Relaxed structures from a DFT study of Mo(CO)6 adsorbed on dried amorphous SiO2, with strained, exposed Si and 1.4 free OH per nm²

They can include metastable forms and reference structures, such as a clean host or a free molecule. Learned potentials proposed many of the starting structures, and made any amorphous part.

A slab (C6H8MoO64Si29), relaxed in r2SCAN+rVV10 with the first 34 atoms held:
108
Lattice="12.0481 0 0 -0.1842 12.0409 0 0 0 31" pbc="T T F"
H 6.495 8.504 5
H 1.397 2.37 5.221
H 5.891 4.253 5.189
H 11.44 11.547 5.236
O 0.269 11.591 5.618
O 0.771 2.226 5.933
O 8.161 3.645 6.092
H 10.633 4.226 6.212
Si 6.606 3.958 6.436
Si 6.571 8.685 6.449
Si 0.771 0.764 6.654
O 7.192 10.182 6.744
H 2.94 4.14 6.884
Si 9.444 3.98 7.027
O 5.941 2.668 7.147
O 7.549 7.546 7.092
O 5.076 8.57 7.086
O 2.237 0.405 7.21
O 6.488 5.182 7.481
O 9.145 0.083 7.704
O 11.695 0.874 7.784
O 9.067 5.368 7.81
O 3.884 10.753 7.875
O 9.703 2.679 7.951
Si 7.654 6.183 7.968
Si 7.948 10.878 8
Si 3.326 0.06 8.346
Si 10.2 1.178 8.301
Si 4.285 9.267 8.312
O 8.806 9.659 8.647
O 2.967 8.441 8.835
O 6.863 11.426 9.101
O 5.329 9.28 9.562
O 2.308 11.819 9.685
Si 2.974 4.3 8.358
O 3.057 5.892 8.535
Si 5.34 2.51 8.636
O 4.484 1.144 8.653
O 4.331 3.702 9.001
O 1.743 3.655 9.218
O 7.383 6.414 9.547
Si 2.855 7.047 9.618
O 6.587 2.664 9.657
O 10.48 1.08 9.868
O 1.403 6.807 10.306
Si 9.113 9.531 10.277
O 9.184 3.252 10.521
Si 7.751 2.521 10.745
O 4.091 7.132 10.678
O 10.527 10.172 10.729
Si 7.08 11.63 10.677
O 8.128 0.943 10.819
Si 1.376 3.331 10.778
O 9.012 7.999 10.786
Si 10.464 2.302 10.918
O 11.819 3.16 10.895
Si 7.732 7.013 11.005
Si 5.048 8.427 10.958
O 7.957 10.342 11.085
Si 2.039 0.306 11.162
O 2.114 1.945 11.228
O 6.454 7.878 11.532
O 0.319 11.931 11.492
O 5.808 11.939 11.643
O 1.78 4.635 11.701
Si 1.199 6.173 11.792
O 4.319 9.399 12.014
Si 11.352 10.769 12.003
O 8.05 5.885 12.123
O 7.281 2.954 12.2
O 10.198 1.601 12.33
O 2.837 11.657 12.257
O 11.736 6.111 12.389
O 0.252 9.569 12.534
O 1.938 7.305 12.721
O 4.815 4.437 12.835
Si 3.616 10.45 13.025
O 10.282 11.335 13.149
Si 9.356 0.522 13.242
Si 6.281 0.084 13.275
O 7.716 11.722 13.309
Si 1.203 8.598 13.428
Si 8.216 5.698 13.744
Si 7.577 2.642 13.762
C 4.415 4.205 13.88
O 2.475 9.579 13.869
O 4.873 11.178 13.858
O 6.286 1.579 13.987
Si 11.35 6.413 13.966
O 9.733 6.226 14.088
O 1.066 2.641 14.233
O 8.851 1.734 14.278
O 7.873 4.168 14.284
H 7.04 7.516 14.313
O 0.05 7.838 14.357
O 7.128 6.589 14.545
C 1.943 3.148 14.77
O -0.023 5.338 14.978
H 11.565 4.501 15.082
Mo 3.57 3.921 15.736
C 2.956 5.877 15.665
O 2.658 6.979 15.705
C 4.181 1.984 16.055
O 4.471 0.918 16.34
C 5.301 4.534 16.674
O 6.269 4.826 17.201
C 2.562 3.808 17.516
O 1.965 3.771 18.488

A slab (C6H8MoO64Si29), relaxed in r2SCAN+rVV10 with the first 34 atoms held:
108
Lattice="12.0481 0 0 -0.1842 12.0409 0 0 0 31" pbc="T T F"
H 6.495 8.504 5
H 1.397 2.37 5.221
H 5.891 4.253 5.189
H 11.44 11.547 5.236
O 0.269 11.591 5.618
O 0.771 2.226 5.933
O 8.161 3.645 6.092
H 10.633 4.226 6.212
Si 6.606 3.958 6.436
Si 6.571 8.685 6.449
Si 0.771 0.764 6.654
O 7.192 10.182 6.744
H 2.94 4.14 6.884
Si 9.444 3.98 7.027
O 5.941 2.668 7.147
O 7.549 7.546 7.092
O 5.076 8.57 7.086
O 2.237 0.405 7.21
O 6.488 5.182 7.481
O 9.145 0.083 7.704
O 11.695 0.874 7.784
O 9.067 5.368 7.81
O 3.884 10.753 7.875
O 9.703 2.679 7.951
Si 7.654 6.183 7.968
Si 7.948 10.878 8
Si 3.326 0.06 8.346
Si 10.2 1.178 8.301
Si 4.285 9.267 8.312
O 8.806 9.659 8.647
O 2.967 8.441 8.835
O 6.863 11.426 9.101
O 5.329 9.28 9.562
O 2.308 11.819 9.685
Si 2.977 4.299 8.357
O 3.064 5.891 8.529
Si 5.341 2.509 8.636
O 4.484 1.144 8.654
O 4.332 3.7 9.003
O 1.745 3.654 9.218
O 7.394 6.406 9.551
Si 2.861 7.045 9.613
O 6.588 2.663 9.656
O 10.479 1.078 9.868
O 1.407 6.799 10.295
Si 9.115 9.527 10.277
O 9.186 3.251 10.521
Si 7.752 2.522 10.744
O 4.09 7.13 10.678
O 10.532 10.167 10.726
Si 7.081 11.628 10.677
O 8.125 0.943 10.824
Si 1.378 3.327 10.776
O 9.016 7.996 10.786
Si 10.465 2.3 10.918
O 11.821 3.158 10.896
Si 7.731 7.018 11.011
Si 5.048 8.427 10.958
O 7.964 10.345 11.084
Si 2.037 0.301 11.162
O 2.112 1.941 11.231
O 6.453 7.882 11.515
O 0.319 11.925 11.493
O 5.807 11.932 11.643
O 1.786 4.629 11.703
Si 1.206 6.169 11.78
O 4.311 9.401 12.008
Si 11.351 10.763 12.003
O 8.043 5.894 12.139
O 7.282 2.962 12.198
O 10.2 1.6 12.332
O 2.832 11.653 12.261
O 11.74 6.11 12.366
O 0.248 9.562 12.54
O 1.942 7.3 12.715
O 4.823 4.477 12.876
Si 3.616 10.447 13.026
O 10.282 11.332 13.147
Si 9.354 0.517 13.239
Si 6.279 0.077 13.273
O 7.715 11.721 13.307
Si 1.205 8.59 13.426
Si 8.239 5.696 13.747
Si 7.578 2.637 13.758
C 4.459 4.27 13.937
O 2.475 9.572 13.871
O 4.864 11.185 13.862
O 6.285 1.578 13.978
Si 11.379 6.384 13.952
O 9.774 6.154 14.104
O 8.851 1.731 14.276
O 7.869 4.163 14.292
O 1.212 2.574 14.398
O 0.059 7.816 14.355
O 7.207 6.708 14.473
C 2.071 3.122 14.918
O 0.05 5.3 14.929
H 11.663 4.447 14.997
H 7.136 6.667 15.429
C 2.94 5.922 15.72
Mo 3.683 4.013 15.833
O 2.589 7.007 15.752
C 4.429 2.129 16.207
O 4.792 1.097 16.529
C 5.368 4.823 16.648
O 6.321 5.293 17.078
C 2.752 3.895 17.654
O 2.206 3.854 18.656

A slab (C6H8MoO64Si29), relaxed in r2SCAN+rVV10 with the first 34 atoms held:
108
Lattice="12.0481 0 0 -0.1842 12.0409 0 0 0 31" pbc="T T F"
H 6.495 8.504 5
H 1.397 2.37 5.221
H 5.891 4.253 5.189
H 11.44 11.547 5.236
O 0.269 11.591 5.618
O 0.771 2.226 5.933
O 8.161 3.645 6.092
H 10.633 4.226 6.212
Si 6.606 3.958 6.436
Si 6.571 8.685 6.449
Si 0.771 0.764 6.654
O 7.192 10.182 6.744
H 2.94 4.14 6.884
Si 9.444 3.98 7.027
O 5.941 2.668 7.147
O 7.549 7.546 7.092
O 5.076 8.57 7.086
O 2.237 0.405 7.21
O 6.488 5.182 7.481
O 9.145 0.083 7.704
O 11.695 0.874 7.784
O 9.067 5.368 7.81
O 3.884 10.753 7.875
O 9.703 2.679 7.951
Si 7.654 6.183 7.968
Si 7.948 10.878 8
Si 3.326 0.06 8.346
Si 10.2 1.178 8.301
Si 4.285 9.267 8.312
O 8.806 9.659 8.647
O 2.967 8.441 8.835
O 6.863 11.426 9.101
O 5.329 9.28 9.562
O 2.308 11.819 9.685
Si 2.976 4.3 8.358
O 3.059 5.892 8.534
Si 5.34 2.51 8.636
O 4.484 1.144 8.653
O 4.333 3.702 9.002
O 1.745 3.655 9.219
O 7.384 6.412 9.547
Si 2.856 7.046 9.617
O 6.589 2.659 9.655
O 10.478 1.079 9.868
O 1.404 6.805 10.303
Si 9.113 9.53 10.277
O 9.184 3.251 10.521
Si 7.751 2.52 10.745
O 4.091 7.131 10.678
O 10.528 10.171 10.728
Si 7.08 11.629 10.677
O 8.128 0.941 10.825
Si 1.376 3.331 10.777
O 9.012 7.998 10.786
Si 10.464 2.301 10.918
O 11.819 3.16 10.891
Si 7.731 7.012 11.006
Si 5.048 8.427 10.958
O 7.958 10.341 11.085
Si 2.038 0.305 11.162
O 2.113 1.944 11.228
O 6.454 7.88 11.53
O 0.319 11.93 11.492
O 5.807 11.937 11.643
O 1.78 4.634 11.702
Si 1.199 6.173 11.79
O 4.317 9.4 12.013
Si 11.351 10.769 12.003
O 8.048 5.886 12.126
O 7.277 2.958 12.198
O 10.201 1.601 12.331
O 2.836 11.656 12.258
O 11.735 6.112 12.384
O 0.25 9.569 12.536
O 1.937 7.306 12.719
O 4.824 4.46 12.842
Si 3.615 10.45 13.025
O 10.279 11.334 13.146
Si 9.353 0.523 13.239
Si 6.279 0.083 13.275
O 7.714 11.72 13.311
Si 1.203 8.597 13.428
Si 8.217 5.699 13.747
Si 7.573 2.643 13.759
C 4.423 4.224 13.885
O 2.475 9.578 13.869
O 4.871 11.178 13.858
O 6.283 1.58 13.984
Si 11.351 6.411 13.963
O 9.735 6.227 14.089
O 1.083 2.638 14.225
O 8.847 1.736 14.273
O 7.867 4.169 14.283
H 7.112 7.535 14.396
O 0.05 7.835 14.357
O 7.136 6.59 14.558
C 1.954 3.15 14.765
O -0.02 5.333 14.971
H 11.573 4.493 15.067
Mo 3.572 3.934 15.738
C 2.947 5.887 15.662
O 2.644 6.987 15.701
C 4.194 2.002 16.062
O 4.487 0.937 16.349
C 5.294 4.563 16.683
O 6.255 4.867 17.215
C 2.554 3.819 17.512
O 1.95 3.782 18.48

A slab (C6H8MoO64Si29), relaxed in r2SCAN+rVV10 with the first 34 atoms held:
108
Lattice="12.0481 0 0 -0.1842 12.0409 0 0 0 31" pbc="T T F"
H 6.495 8.504 5
H 1.397 2.37 5.221
H 5.891 4.253 5.189
H 11.44 11.547 5.236
O 0.269 11.591 5.618
O 0.771 2.226 5.933
O 8.161 3.645 6.092
H 10.633 4.226 6.212
Si 6.606 3.958 6.436
Si 6.571 8.685 6.449
Si 0.771 0.764 6.654
O 7.192 10.182 6.744
H 2.94 4.14 6.884
Si 9.444 3.98 7.027
O 5.941 2.668 7.147
O 7.549 7.546 7.092
O 5.076 8.57 7.086
O 2.237 0.405 7.21
O 6.488 5.182 7.481
O 9.145 0.083 7.704
O 11.695 0.874 7.784
O 9.067 5.368 7.81
O 3.884 10.753 7.875
O 9.703 2.679 7.951
Si 7.654 6.183 7.968
Si 7.948 10.878 8
Si 3.326 0.06 8.346
Si 10.2 1.178 8.301
Si 4.285 9.267 8.312
O 8.806 9.659 8.647
O 2.967 8.441 8.835
O 6.863 11.426 9.101
O 5.329 9.28 9.562
O 2.308 11.819 9.685
Si 2.977 4.3 8.358
O 3.063 5.892 8.533
Si 5.341 2.509 8.636
O 4.484 1.144 8.653
O 4.334 3.701 9.003
O 1.746 3.656 9.22
O 7.385 6.412 9.547
Si 2.859 7.046 9.616
O 6.591 2.657 9.652
O 10.476 1.077 9.868
O 1.408 6.803 10.302
Si 9.114 9.53 10.277
O 9.185 3.25 10.521
Si 7.75 2.522 10.745
O 4.094 7.131 10.677
O 10.53 10.17 10.727
Si 7.079 11.629 10.678
O 8.125 0.942 10.832
Si 1.377 3.33 10.778
O 9.013 7.998 10.785
Si 10.465 2.3 10.918
O 11.82 3.159 10.892
Si 7.734 7.012 11.006
Si 5.05 8.427 10.959
O 7.96 10.342 11.085
Si 2.037 0.304 11.162
O 2.112 1.943 11.229
O 6.457 7.879 11.53
O 0.318 11.929 11.492
O 5.804 11.933 11.642
O 1.781 4.632 11.704
Si 1.201 6.172 11.788
O 4.32 9.398 12.016
Si 11.35 10.768 12.003
O 8.055 5.887 12.126
O 7.273 2.968 12.194
O 10.203 1.601 12.332
O 2.835 11.653 12.256
O 11.734 6.116 12.374
O 0.249 9.568 12.538
O 1.938 7.304 12.72
O 4.858 4.539 12.928
Si 3.614 10.449 13.026
O 10.275 11.333 13.144
Si 9.349 0.522 13.237
Si 6.275 0.084 13.274
O 7.71 11.719 13.312
Si 1.202 8.595 13.429
Si 8.223 5.698 13.747
Si 7.569 2.647 13.755
O 2.474 9.576 13.869
O 4.867 11.182 13.861
O 6.279 1.584 13.974
C 4.482 4.307 13.981
Si 11.359 6.403 13.956
O 9.745 6.212 14.091
O 8.842 1.739 14.267
O 7.865 4.171 14.285
O 1.204 2.631 14.384
H 7.104 7.538 14.358
O 0.05 7.83 14.356
O 7.147 6.599 14.553
C 2.066 3.17 14.914
O 0.009 5.322 14.946
H 11.63 4.464 15.017
C 2.971 5.94 15.746
O 2.622 7.027 15.758
Mo 3.674 4.016 15.852
C 4.368 2.109 16.189
O 4.704 1.058 16.48
C 5.388 4.721 16.758
O 6.343 5.068 17.273
C 2.707 3.893 17.655
O 2.14 3.852 18.645

A slab (C6H8MoO64Si29), relaxed in r2SCAN+rVV10 with the first 34 atoms held:
108
Lattice="12.0481 0 0 -0.1842 12.0409 0 0 0 31" pbc="T T F"
H 6.495 8.504 5
H 1.397 2.37 5.221
H 5.891 4.253 5.189
H 11.44 11.547 5.236
O 0.269 11.591 5.618
O 0.771 2.226 5.933
O 8.161 3.645 6.092
H 10.633 4.226 6.212
Si 6.606 3.958 6.436
Si 6.571 8.685 6.449
Si 0.771 0.764 6.654
O 7.192 10.182 6.744
H 2.94 4.14 6.884
Si 9.444 3.98 7.027
O 5.941 2.668 7.147
O 7.549 7.546 7.092
O 5.076 8.57 7.086
O 2.237 0.405 7.21
O 6.488 5.182 7.481
O 9.145 0.083 7.704
O 11.695 0.874 7.784
O 9.067 5.368 7.81
O 3.884 10.753 7.875
O 9.703 2.679 7.951
Si 7.654 6.183 7.968
Si 7.948 10.878 8
Si 3.326 0.06 8.346
Si 10.2 1.178 8.301
Si 4.285 9.267 8.312
O 8.806 9.659 8.647
O 2.967 8.441 8.835
O 6.863 11.426 9.101
O 5.329 9.28 9.562
O 2.308 11.819 9.685
Si 2.949 4.294 8.366
O 4.47 1.154 8.649
Si 5.326 2.516 8.627
O 2.953 5.881 8.598
O 4.327 3.719 8.993
O 1.728 3.605 9.204
O 7.349 6.415 9.536
O 6.582 2.628 9.632
Si 2.829 7.07 9.655
O 10.476 1.097 9.875
Si 9.114 9.489 10.291
O 1.4 6.949 10.415
O 9.137 3.251 10.543
Si 7.715 2.497 10.747
O 4.083 7.128 10.693
Si 7.087 11.606 10.677
Si 1.334 3.347 10.77
O 8.982 7.951 10.791
O 10.533 10.085 10.815
O 8.128 0.925 10.851
Si 10.438 2.325 10.925
O 11.773 3.214 10.874
Si 5.045 8.427 10.943
Si 7.677 6.993 11.009
O 7.968 10.325 11.084
Si 2.032 0.296 11.165
O 2.011 1.935 11.238
O 6.438 7.901 11.525
O 1.766 4.679 11.647
O 0.368 11.782 11.556
O 5.805 11.891 11.631
Si 1.118 6.189 11.822
O 4.293 9.43 11.934
O 7.858 5.806 12.094
Si 11.316 10.716 12.106
O 7.157 2.921 12.171
O 11.602 5.975 12.216
O 2.92 11.744 12.23
O 10.219 1.633 12.349
O 0.098 9.501 12.825
O 1.679 7.263 12.943
Si 3.683 10.508 12.955
Si 9.314 0.579 13.234
O 10.242 11.382 13.178
Si 6.276 0.028 13.262
O 7.71 11.727 13.314
Si 1.288 8.713 13.592
Si 7.351 2.597 13.75
Si 8.033 5.46 13.682
Si 11.131 5.648 13.739
O 2.574 9.671 13.802
O 9.621 5.16 13.857
O 4.918 11.108 13.861
O 6.141 1.5 13.971
O 8.723 1.814 14.207
O 7.308 4.117 14.315
O 0.13 4.571 14.314
O 7.519 6.765 14.463
O 11.269 7.097 14.536
H -0.047 4.103 15.136
O 0.814 8.433 15.178
H 7.556 6.797 15.424
C -0.109 7.581 15.578
O 11.644 4.06 17.193
O 8.448 6.981 17.199
C 11.638 5.196 17.389
C 9.584 7.086 17.364
Mo 11.578 7.198 17.671
C 1.577 7.256 17.933
C 11.482 9.25 17.878
O 11.426 10.387 17.956
O 2.711 7.279 18.058
C 11.293 6.945 19.683
O 11.137 6.812 20.808
